Relaxed point defects in ZrTi2O6 (P1)

Each is one defect in a periodic cell, named by the atoms that it adds and removes. Nearby atoms may have rearranged, and its site needn't be the most stable one. Unless it was free, the lattice is the bulk crystal's, which may come from another functional.

One interstitial P atom (O96PTi32Zr16, charge +1), loosely relaxed in HSE06:
145
Lattice="9.4365 -5.5436 0.0237 9.449 5.5445 0.0254 0.274 0.0124 14.9991" pbc="T T T"
Ti 11.828 2.692 0.045
O 5.842 -1.744 0.812
O 10.525 -1.731 0.835
O 15.286 -1.74 0.782
O 10.557 3.781 0.818
O 10.864 -4.442 0.863
O 6.2 1.077 0.876
O 10.966 1.059 0.932
O 15.626 1.087 0.956
O 8.346 2.278 1.486
O 13.007 -3.272 1.579
O 8.26 -3.226 1.579
O 13.069 2.263 1.56
O 3.727 -0.507 1.658
O 17.815 -0.454 1.74
O 8.457 -0.425 1.746
O 13.203 -0.497 1.803
Ti 14.318 -2.102 2.282
Ti 4.833 -2.153 2.414
Ti 9.381 -2.02 2.361
Ti 2.488 0.62 2.373
Ti 11.916 0.696 2.536
Ti 16.614 0.688 2.543
Ti 7.15 0.79 2.506
Ti 9.531 3.396 2.518
O 1.164 -0.563 3.098
O 5.953 -0.441 3.189
O 6.148 2.406 3.187
O 10.603 -3.219 3.318
O 10.748 -0.52 3.293
O 15.384 -0.496 3.321
O 6.078 -3.171 3.356
O 10.809 2.295 3.363
O 3.753 -1.81 4.033
O 3.142 0.934 4.022
O 8.148 -4.436 4.116
O 8.465 -1.715 4.097
O 12.916 1.066 4.117
O 8.192 1.184 4.06
O 8.529 3.808 4.086
O 13.361 -2.066 4.305
Ti 11.539 -2.919 4.799
Zr 4.824 -0.14 4.878
Zr 9.572 0.001 4.912
Zr 9.632 5.459 4.85
Ti 7.213 -2.795 4.975
Zr 14.37 0.025 5.025
Ti 11.936 2.682 4.998
P 4.841 2.355 5.138
Ti 7.187 2.723 5.092
O 10.934 1.165 5.839
O 10.901 -4.317 5.868
O 6.006 -1.675 5.884
O 10.683 -1.698 5.867
O 6.363 1.067 5.881
O 15.616 1.287 5.863
O 10.771 3.85 5.86
O 15.698 -1.302 6.269
O 8.34 -3.152 6.618
O 13.434 -3.082 6.556
O 3.835 -0.469 6.635
O 13.086 2.393 6.62
O 8.607 -0.483 6.655
O 13.304 -0.457 6.702
O 18.159 -0.437 6.668
O 8.388 2.408 6.678
Ti 4.849 -2.019 7.489
Ti 9.52 -2.019 7.514
Zr 16.668 0.624 7.483
Ti 9.573 3.546 7.507
Zr 2.495 0.691 7.579
Zr 7.28 0.68 7.639
Zr 11.935 0.725 7.571
Ti 14.43 -1.796 7.762
O 6.1 -3.135 8.347
O 10.891 -3.098 8.337
O 1.106 -0.401 8.423
O 5.785 -0.412 8.409
O 10.512 -0.403 8.44
O 6.166 2.439 8.416
O 10.855 2.438 8.373
O 15.245 -0.311 8.606
O 3.702 -1.651 9.093
O 8.398 -1.66 9.087
O 8.426 3.912 9.101
O 8.257 -4.427 9.212
O 13.15 -1.623 9.182
O 3.587 1.15 9.223
O 8.343 1.162 9.314
O 12.988 1.154 9.301
Ti 7.173 -2.785 9.918
Ti 11.919 2.814 9.95
Ti 11.897 -2.76 9.98
Ti 4.845 -0.024 10.032
Ti 7.211 2.832 10.001
Ti 9.593 -0.008 10.063
Ti 18.979 0.009 10.067
Ti 14.228 0.065 10.194
O 5.913 -1.651 10.735
O 10.63 -1.653 10.777
O 15.351 -1.628 10.837
O 10.633 3.917 10.752
O 10.755 -4.398 10.882
O 6.052 1.123 10.877
O 10.732 1.159 10.945
O 15.429 1.201 11.003
O 8.115 -3.172 11.557
O 12.853 -3.161 11.574
O 3.773 -0.381 11.614
O 8.492 -0.389 11.639
O 8.123 2.399 11.6
O 12.811 2.402 11.594
O 13.184 -0.378 11.71
O 17.931 -0.374 11.653
Ti 2.526 0.768 12.418
Ti 7.227 0.753 12.401
Zr 4.891 -2.18 12.456
Zr 14.31 -2.151 12.55
Zr 9.571 -2.139 12.502
Ti 11.923 0.795 12.486
Ti 16.702 0.765 12.497
Zr 9.649 3.399 12.467
O 6.058 -0.47 13.223
O 1.331 -0.435 13.227
O 10.757 -0.435 13.279
O 15.487 -0.431 13.307
O 6.219 -3.294 13.516
O 10.958 -3.248 13.47
O 6.214 2.223 13.481
O 10.922 2.241 13.546
O 3.662 1.194 13.942
O 8.375 1.175 13.949
O 8.392 -4.361 13.971
O 13.108 1.211 13.967
O 3.845 -1.652 14.178
O 8.55 -1.636 14.232
O 8.564 3.885 14.177
O 13.264 -1.628 14.262
Zr 5.026 0.047 14.921
Ti 7.35 -2.858 14.999
Ti 12.044 -2.86 15.006
Zr 9.739 0.097 14.989
Zr 14.425 0.094 15.001
Ti 7.435 2.628 14.954
Zr 9.716 5.541 15

One interstitial P atom (O96PTi32Zr16, atomic moments summing to 0.9 μB), loosely relaxed in HSE06:
145
Lattice="9.4365 -5.5436 0.0237 9.449 5.5445 0.0254 0.274 0.0124 14.9991" pbc="T T T"
Ti 11.84 2.672 0.041
O 5.843 -1.756 0.809
O 15.276 -1.775 0.831
O 10.526 -1.741 0.828
O 10.563 3.771 0.823
O 10.87 -4.461 0.862
O 6.188 1.08 0.882
O 10.952 1.053 0.941
O 15.625 1.068 0.944
O 8.313 2.301 1.508
O 12.988 -3.254 1.587
O 8.25 -3.225 1.58
O 3.733 -0.499 1.649
O 13.065 2.273 1.569
O 8.45 -0.425 1.707
O 17.846 -0.443 1.745
O 13.192 -0.505 1.826
Ti 14.321 -2.138 2.343
Ti 4.833 -2.134 2.44
Ti 9.374 -2.009 2.354
Ti 2.488 0.615 2.369
Ti 11.923 0.698 2.545
Ti 16.628 0.69 2.522
Ti 7.167 0.784 2.504
Ti 9.564 3.376 2.493
O 1.211 -0.552 3.12
O 5.971 -0.464 3.179
O 10.573 -3.242 3.296
O 10.744 -0.52 3.295
O 15.39 -0.521 3.29
O 6.028 2.323 3.31
O 6.066 -3.188 3.353
O 10.832 2.317 3.357
O 3.232 1.015 3.981
O 8.259 1.183 3.984
O 8.114 -4.449 4.13
O 3.79 -1.755 4.062
O 8.463 -1.703 4.079
O 12.93 1.1 4.108
O 8.558 3.795 4.075
O 13.283 -2.011 4.436
Ti 11.483 -2.926 4.796
Zr 9.604 5.444 4.845
Zr 4.885 0.016 4.87
Zr 9.583 0.007 4.929
Ti 7.198 -2.755 4.977
Zr 14.429 0.074 4.994
Ti 11.975 2.716 5.006
Ti 7.259 2.725 5.087
P 4.61 2.519 5.489
O 10.882 -4.351 5.826
O 6.499 1.006 5.798
O 10.961 1.166 5.833
O 10.652 -1.702 5.864
O 6.006 -1.614 5.866
O 15.564 1.401 5.874
O 10.795 3.858 5.869
O 15.857 -1.092 6.216
O 8.332 -3.142 6.595
O 3.866 -0.399 6.606
O 13.083 2.428 6.622
O 8.628 -0.488 6.668
O 13.344 -0.421 6.661
O 18.235 -0.408 6.709
O 8.452 2.398 6.721
O 13.008 -3.065 6.757
Zr 16.652 0.62 7.429
Ti 4.867 -1.986 7.461
Ti 9.512 -2.031 7.523
Ti 9.597 3.55 7.517
Ti 14.465 -1.809 7.568
Zr 2.474 0.687 7.573
Zr 7.284 0.687 7.612
Zr 11.952 0.721 7.571
O 6.093 -3.118 8.333
O 10.833 -3.126 8.367
O 5.784 -0.4 8.401
O 10.527 -0.411 8.435
O 6.178 2.43 8.354
O 10.882 2.422 8.384
O 1.116 -0.416 8.484
O 15.262 -0.323 8.577
O 8.395 -1.674 9.093
O 3.705 -1.64 9.077
O 8.435 3.891 9.126
O 8.237 -4.45 9.207
O 13.149 -1.6 9.178
O 3.563 1.142 9.236
O 8.34 1.14 9.314
O 13.004 1.157 9.296
Ti 7.169 -2.816 9.903
Ti 11.949 -2.727 9.931
Ti 11.929 2.815 9.946
Ti 4.833 -0.033 10.022
Ti 7.2 2.81 9.962
Ti 9.603 -0.022 10.06
Ti 14.244 0.014 10.128
Ti 18.962 0.005 10.075
O 5.909 -1.666 10.721
O 10.632 -1.655 10.767
O 15.352 -1.656 10.826
O 10.641 3.892 10.775
O 10.714 -4.416 10.936
O 6.044 1.107 10.87
O 10.737 1.145 10.947
O 15.434 1.165 10.986
O 8.107 -3.188 11.555
O 12.842 -3.163 11.574
O 3.771 -0.39 11.613
O 8.496 -0.4 11.641
O 8.114 2.383 11.593
O 12.818 2.388 11.602
O 13.196 -0.389 11.705
O 17.918 -0.398 11.674
Zr 4.899 -2.179 12.441
Ti 7.238 0.748 12.384
Ti 2.509 0.76 12.402
Zr 9.59 -2.171 12.469
Zr 14.307 -2.154 12.534
Ti 16.684 0.747 12.48
Ti 11.95 0.772 12.467
Zr 9.644 3.372 12.467
O 1.338 -0.465 13.233
O 6.064 -0.477 13.215
O 10.775 -0.466 13.262
O 15.482 -0.448 13.322
O 6.216 -3.299 13.502
O 10.948 -3.279 13.483
O 6.208 2.217 13.481
O 10.917 2.211 13.554
O 3.661 1.179 13.948
O 8.38 -4.379 13.974
O 8.371 1.161 13.956
O 13.105 1.179 13.988
O 3.848 -1.672 14.175
O 8.56 -1.66 14.211
O 8.563 3.868 14.188
O 13.267 -1.649 14.264
Zr 5.034 0.033 14.909
Ti 7.348 -2.861 14.982
Ti 12.053 -2.876 15.012
Zr 9.762 0.074 14.952
Zr 14.42 0.056 15.02
Ti 7.42 2.619 14.952
Zr 9.718 5.536 14.975

One interstitial P atom (O96PTi32Zr16, charge -1), loosely relaxed in HSE06:
145
Lattice="9.4365 -5.5436 0.0237 9.449 5.5445 0.0254 0.274 0.0124 14.9991" pbc="T T T"
Ti 7.136 2.678 0.069
O 11.071 -4.521 0.74
O 10.532 -1.77 0.778
O 5.77 -1.725 0.779
O 15.281 -1.73 0.846
O 10.535 3.789 0.836
O 6.181 1.095 0.889
O 10.913 1.09 0.911
O 15.55 1.092 0.903
O 13.103 -3.264 1.511
O 8.082 -3.122 1.513
O 8.263 2.341 1.564
O 12.992 2.305 1.584
O 3.747 -0.502 1.724
O 13.119 -0.473 1.747
O 8.399 -0.397 1.674
O 17.935 -0.283 1.824
Ti 4.772 -2.058 2.359
Ti 9.514 -1.887 2.395
Ti 14.299 -2.07 2.478
Ti 11.918 0.736 2.507
Ti 7.189 0.783 2.481
Ti 16.558 0.801 2.481
Ti 2.609 0.894 2.458
Ti 9.674 3.486 2.571
P 9.991 -3.955 3.224
O 15.334 -0.469 3.186
O 5.972 -0.442 3.213
O 10.611 -0.389 3.213
O 6.041 -3.151 3.346
O 6.101 2.386 3.349
O 10.751 4.764 3.327
O 11.158 -2.817 3.39
O 10.798 2.248 3.408
O 3.778 -1.793 4.11
O 8.498 -1.798 4.139
O 3.495 1.121 4.139
O 8.172 1.101 4.098
O 12.903 1.102 4.111
O 8.493 3.745 4.136
O 7.889 -4.56 4.214
O 13.32 -1.771 4.179
Ti 7.16 -2.88 4.915
Zr 4.893 -0.102 4.913
Zr 14.347 -0.037 4.938
Zr 9.594 -0.045 4.958
Ti 7.205 2.677 4.989
Ti 11.934 2.707 4.978
Zr 9.606 5.404 4.999
Ti 12.099 -2.792 5.198
O 6.205 1.153 5.819
O 10.983 -4.377 5.863
O 5.992 -1.713 5.906
O 10.754 -1.684 5.933
O 15.48 -1.69 5.928
O 10.931 1.153 5.851
O 15.542 1.219 5.949
O 10.732 3.826 5.964
O 8.357 -3.179 6.623
O 3.855 -0.519 6.645
O 13.285 -0.522 6.638
O 8.355 2.359 6.632
O 13.056 2.374 6.639
O 13.132 -3.189 6.715
O 8.559 -0.513 6.658
O 17.995 -0.507 6.743
Ti 4.826 -2.047 7.469
Ti 9.531 -2.048 7.505
Zr 7.211 0.687 7.548
Ti 9.535 3.494 7.549
Ti 14.343 -1.975 7.568
Zr 2.485 0.636 7.557
Zr 11.946 0.679 7.558
Zr 16.656 0.734 7.57
O 10.826 -3.155 8.361
O 6.1 -3.125 8.391
O 1.047 -0.447 8.428
O 5.78 -0.42 8.418
O 10.5 -0.419 8.424
O 15.233 -0.423 8.445
O 6.123 2.405 8.366
O 10.827 2.386 8.389
O 3.678 -1.674 9.095
O 8.407 -1.689 9.107
O 13.132 -1.664 9.111
O 8.415 3.842 9.146
O 3.566 1.116 9.24
O 8.278 1.111 9.249
O 8.273 -4.426 9.264
O 13.014 1.116 9.263
Ti 11.891 -2.762 9.93
Ti 7.171 -2.766 9.961
Ti 4.83 -0.034 10.018
Ti 9.561 -0.022 10.038
Ti 7.178 2.759 9.982
Ti 11.903 2.776 9.958
Ti 14.272 -0.03 10.084
Ti 18.973 -0.029 10.084
O 10.617 -1.655 10.745
O 5.899 -1.659 10.765
O 15.33 -1.679 10.787
O 10.631 3.876 10.778
O 10.738 -4.427 10.878
O 6.023 1.122 10.901
O 10.759 1.115 10.894
O 15.477 1.1 10.905
O 12.817 -3.16 11.529
O 8.109 -3.173 11.568
O 3.751 -0.39 11.598
O 8.482 -0.376 11.627
O 13.203 -0.39 11.649
O 8.13 2.372 11.567
O 12.837 2.378 11.58
O 17.923 -0.387 11.673
Ti 2.514 0.768 12.38
Ti 11.972 0.769 12.436
Zr 14.307 -2.22 12.526
Zr 4.86 -2.139 12.495
Zr 9.577 -2.132 12.467
Ti 7.216 0.769 12.454
Ti 16.653 0.765 12.491
Zr 9.59 3.41 12.501
O 1.331 -0.428 13.221
O 10.774 -0.436 13.24
O 15.48 -0.463 13.269
O 6.034 -0.438 13.263
O 6.191 -3.308 13.429
O 10.942 -3.264 13.446
O 6.262 2.263 13.473
O 10.924 2.256 13.506
O 3.743 1.262 13.821
O 8.37 -4.353 13.98
O 8.391 1.213 13.954
O 13.091 1.199 13.971
O 3.79 -1.618 14.193
O 8.542 -1.611 14.176
O 13.269 -1.636 14.201
O 8.576 3.929 14.235
Zr 9.731 0.089 14.933
Zr 9.73 -5.503 14.987
Ti 12.062 -2.886 14.955
Ti 7.37 -2.837 14.999
Zr 14.406 0.025 14.979
Zr 4.963 0.086 14.98
Ti 12.059 2.694 15.015
